Relaxed structures: P21/m HfSe3(001) on I-42m Cu2ZnGeS4(110)

2 cells of HfSe3(001) on 1 of Cu2ZnGeS4(110), with [1-10] along [1-11]; the film is strained by −0.1% and −1.6% in the plane and +0.9% along its normal. The learned potential PET-MAD placed the film on the substrate, for up to three pairs of terminations. DFT then relaxed up to 6 Å on each side of the interface, with the rest of the substrate held and the rest of the film rigid, and the same atoms of each slab alone.

The interface (12 Cu, 6 Ge, 12 Hf, 24 S, 36 Se and 6 Zn atoms), relaxed in r2SCAN+rVV10:
96
Lattice="6.4677 0 0 -2.1862 6.0871 0 0 0 64" pbc="T T F"
S -1.234 5.562 6.927
Cu -0.775 3.652 7.659
S 2.104 5.486 8.764
Ge 4.291 6.004 8.818
S -0.021 2.22 9.017
Zn 1.931 3.352 9.421
S -1.106 5.361 10.741
Cu 1.097 5.988 10.731
Cu -1.104 3.1 10.843
S 3.255 2.241 10.908
Zn 0 0 12.684
S 0.002 2.342 12.684
Ge 2.141 3.044 12.684
S 2.079 5.294 12.684
Cu 3.234 0 14.544
S 3.241 2.269 14.488
Cu -1.093 3.044 14.544
S -1.086 5.313 14.6
Ge 0 0 16.404
S -0.062 2.25 16.404
Zn 2.141 3.044 16.404
S 2.143 5.385 16.404
S -1.086 5.313 18.209
Cu 3.234 0 18.265
S 3.241 2.269 18.321
Cu -1.093 3.044 18.265
Zn 0 0 20.125
S 0.002 2.342 20.125
Ge 2.141 3.044 20.125
S 2.079 5.294 20.125
S 3.241 2.269 21.93
Cu 3.234 0 21.986
Cu -1.093 3.044 21.986
S -1.086 5.313 22.042
Ge 6.463 0.003 23.83
Zn 2.128 3.053 23.837
S -0.079 2.259 23.879
S 2.13 5.4 23.857
S -1.097 5.309 25.646
Cu 3.218 0.048 25.725
S 3.242 2.318 25.716
Cu -1.035 2.97 25.849
Zn 6.192 0.317 27.134
Ge 2.199 3.013 27.605
S 2.038 5.329 27.608
S 0.024 2.448 27.79
S 3.384 2.57 29.325
Cu 3.651 0.412 29.361
Se 1.429 5.926 31.707
Se -0.709 2.916 31.798
Se 1.207 1.526 31.96
Se 3.379 4.591 32.032
Hf 5.6 0.754 33.489
Hf 1.27 3.756 33.488
Se 3.435 2.248 34.486
Se -0.883 5.299 34.486
Se 0.202 2.254 35.468
Se 2.333 5.303 35.456
Hf 2.364 0.73 36.458
Hf 4.505 3.774 36.458
Se 4.359 1.517 38.08
Se 2.527 2.988 38.091
Se 0.032 4.561 38.08
Se -1.8 6.031 38.091
Se 2.114 0.817 41.363
Se 0.288 2.292 41.36
Se 4.255 3.861 41.363
Se 2.429 5.336 41.36
Hf 0.13 0.031 42.992
Hf 2.271 3.074 42.992
Se 4.43 1.554 43.986
Se 0.103 4.598 43.986
Se 1.194 1.558 44.961
Se 3.335 4.601 44.961
Hf 3.355 0.034 45.957
Hf -0.972 3.077 45.957
Se 5.35 0.821 47.578
Se 3.518 2.291 47.59
Se 1.023 3.864 47.578
Se -0.809 5.335 47.59
Se 3.104 0.121 50.862
Se 1.279 1.595 50.858
Se 5.245 3.164 50.862
Se 3.42 4.639 50.858
Hf 3.262 2.377 52.49
Hf -1.065 5.421 52.49
Se 5.425 0.858 53.489
Se 1.098 3.902 53.489
Se 2.191 0.857 54.458
Se 4.331 3.901 54.458
Hf 0.03 2.377 55.469
Hf 2.171 5.42 55.469
Se 6.402 0.181 57.074
Se 4.464 1.531 57.08
Se 2.075 3.224 57.074
Se 0.137 4.574 57.08

The strained slab of P21/m HfSe3(001) alone (12 Hf and 36 Se atoms), relaxed in r2SCAN+rVV10:
48
Lattice="6.4677 0 0 -2.1862 6.0871 0 0 0 38.4" pbc="T T F"
Se 1.148 1.585 6.598
Se -0.777 2.943 6.604
Se 3.288 4.629 6.598
Se 1.364 5.987 6.604
Hf 5.585 0.741 8.217
Hf 1.258 3.785 8.217
Se 3.421 2.263 9.216
Se -0.906 5.307 9.216
Se 0.187 2.263 10.189
Se 2.328 5.307 10.189
Hf 2.349 0.74 11.185
Hf 4.489 3.784 11.185
Se 4.344 1.527 12.807
Se 2.512 2.998 12.819
Se 0.017 4.571 12.807
Se -1.815 6.041 12.819
Se 2.098 0.827 16.09
Se 0.273 2.302 16.087
Se 4.239 3.871 16.09
Se 2.414 5.346 16.087
Hf 0.115 0.041 17.719
Hf 2.256 3.084 17.719
Se 4.415 1.564 18.713
Se 0.088 4.608 18.713
Se 1.179 1.568 19.688
Se 3.319 4.611 19.688
Hf 3.339 0.043 20.684
Hf -0.988 3.087 20.684
Se 5.334 0.831 22.305
Se 3.502 2.301 22.317
Se 1.007 3.874 22.305
Se -0.824 5.345 22.317
Se 3.089 0.131 25.589
Se 1.264 1.605 25.585
Se 5.23 3.174 25.589
Se 3.404 4.649 25.585
Hf 3.246 2.387 27.218
Hf -1.081 5.431 27.218
Se 5.409 0.868 28.216
Se 1.082 3.912 28.216
Se 2.175 0.867 29.185
Se 4.316 3.911 29.185
Hf 0.014 2.387 30.196
Hf 2.155 5.43 30.196
Se 6.386 0.191 31.801
Se 4.449 1.541 31.808
Se 2.059 3.234 31.801
Se 0.122 4.584 31.808
